Relaxed structures from a DFT study of these cases:
- solid Ir(cod)(C5H6B) (C5H6B has SMILES B1C=CC=C[CH-]1); molecular crystal, 4 formula units per primitive cell, hypothetical packing copied from the Rh analogue, an ordered model of a disordered crystal
- gaseous Ir(cod)(C5H6B) (C5H6B has SMILES B1C=CC=C[CH-]1); 4 formula units per primitive cell, hypothetical packing copied from the Rh analogue, an ordered model of a disordered crystal

They can include metastable forms, forms that only their symmetry keeps from distorting, and reference structures, such as a clean host or a free molecule. Many lattices were held, and may come from another functional.

The crystal (IrBC13H18), relaxed in rev-vdW-DF2 with the lattice free:
{"group": "P2_1/c", "cell": {"a": 8.231, "b": 13.144, "c": 10.763, "beta": 104.6}, "sites": [["B", "4e", 0.1458, 0.6856, 0.3675], ["C", "4e", 0.0983, 0.5137, 0.191], ["C", "4e", 0.1137, 0.0056, 0.8248], ["C", "4e", 0.1184, 0.6132, 0.143], ["C", "4e", 0.1372, 0.576, 0.413], ["C", "4e", 0.1372, 0.6988, 0.2243], ["C", "4e", 0.2575, 0.229, 0.23], ["C", "4e", 0.2678, 0.1476, 0.1431], ["C", "4e", 0.2974, 0.5012, 0.8279], ["C", "4e", 0.3109, 0.0813, 0.418], ["C", "4e", 0.3985, 0.2469, 0.8473], ["C", "4e", 0.4131, 0.5145, 0.7395], ["C", "4e", 0.4252, 0.0819, 0.1617], ["C", "4e", 0.45, 0.1608, 0.4362], ["H", "4e", 0.0729, 0.0503, 0.6239], ["H", "4e", 0.0974, 0.084, 0.854], ["H", "4e", 0.1078, 0.622, 0.0402], ["H", "4e", 0.1331, 0.5562, 0.5111], ["H", "4e", 0.1369, 0.727, 0.6775], ["H", "4e", 0.1522, 0.7429, 0.9384], ["H", "4e", 0.1814, 0.2051, 0.688], ["H", "4e", 0.1961, 0.1588, 0.0433], ["H", "4e", 0.2467, 0.5732, 0.854], ["H", "4e", 0.2683, 0.0649, 0.5047], ["H", "4e", 0.3564, 0.1847, 0.9005], ["H", "4e", 0.3622, 0.577, 0.6727], ["H", "4e", 0.4358, 0.6248, 0.0801], ["H", "4e", 0.4437, 0.0605, 0.067], ["H", "4e", 0.4607, 0.0399, 0.7054], ["H", "4e", 0.4636, 0.6274, 0.2916], ["H", "4e", 0.484, 0.1864, 0.5371], ["H", "4e", 0.4919, 0.7168, 0.6832], ["Ir", "4e", 0.1003, 0.1057, 0.2567]]}

A free molecule (1 B, 13 C, 18 H and 1 Ir atoms), relaxed in rev-vdW-DF2:
33
pbc="F F F"
H 1.941 -2.721 1.352
H -1.907 2.544 1.363
H -2.734 1.463 0.251
H -2.572 0.741 -2.229
H -1.361 -0.417 -2.794
H -2.664 0.086 2.212
H -1.165 0.838 2.771
H -2.563 -1.832 -1.38
H -3.036 -0.555 -0.269
H 2.079 -2.504 -1.407
H 2.396 -0.28 2.574
H -0.017 2.554 -0.03
H -0.003 1.445 -2.164
H -0.405 -1.339 2.134
H -0.739 -2.386 0.003
H 2.442 -0.332 -2.513
H 2.771 1.778 1.27
H 2.666 1.76 -1.206
B 2.217 -1.708 0.762
C -1.811 1.579 0.842
C -1.728 0.106 -1.895
C -1.672 0.447 1.873
C -2.188 -0.936 -0.862
C 2.277 -1.639 -0.766
C 2.463 -0.38 1.485
C -0.605 1.63 -0.095
C -0.588 0.961 -1.371
C -0.838 -0.707 1.349
C -1.048 -1.337 0.074
C 2.469 -0.407 -1.421
C 2.654 0.815 0.764
C 2.589 0.811 -0.669
Ir 0.679 -0.081 -0.01

A free molecule (1 B, 13 C, 18 H and 1 Ir atoms), relaxed in rev-vdW-DF2:
33
pbc="F F F"
H 2.306 -1.134 2.664
H -1.916 2.309 1.673
H -2.726 1.406 0.401
H -2.52 1.071 -2.161
H -1.302 0.001 -2.866
H -2.7 -0.241 2.143
H -1.204 0.407 2.83
H -2.542 -1.598 -1.706
H -3.029 -0.501 -0.423
H 1.816 -2.8 0.512
H 2.633 1.49 1.765
H 0.017 2.49 0.351
H 0.056 1.74 -1.935
H -0.463 -1.66 1.897
H -0.764 -2.378 -0.381
H 2.19 -2.104 -1.831
H 2.683 2.016 -0.636
H 2.596 0.28 -2.39
B 2.403 -0.798 1.513
C -1.815 1.428 1.02
C -1.686 0.387 -1.907
C -1.7 0.156 1.878
C -2.172 -0.794 -1.05
C 2.141 -1.766 0.349
C 2.594 0.643 1.072
C -0.591 1.606 0.123
C -0.555 1.15 -1.239
C -0.861 -0.912 1.202
C -1.05 -1.341 -0.166
C 2.315 -1.383 -1.018
C 2.616 0.971 -0.314
C 2.554 -0.028 -1.343
Ir 0.673 -0.113 -0.026
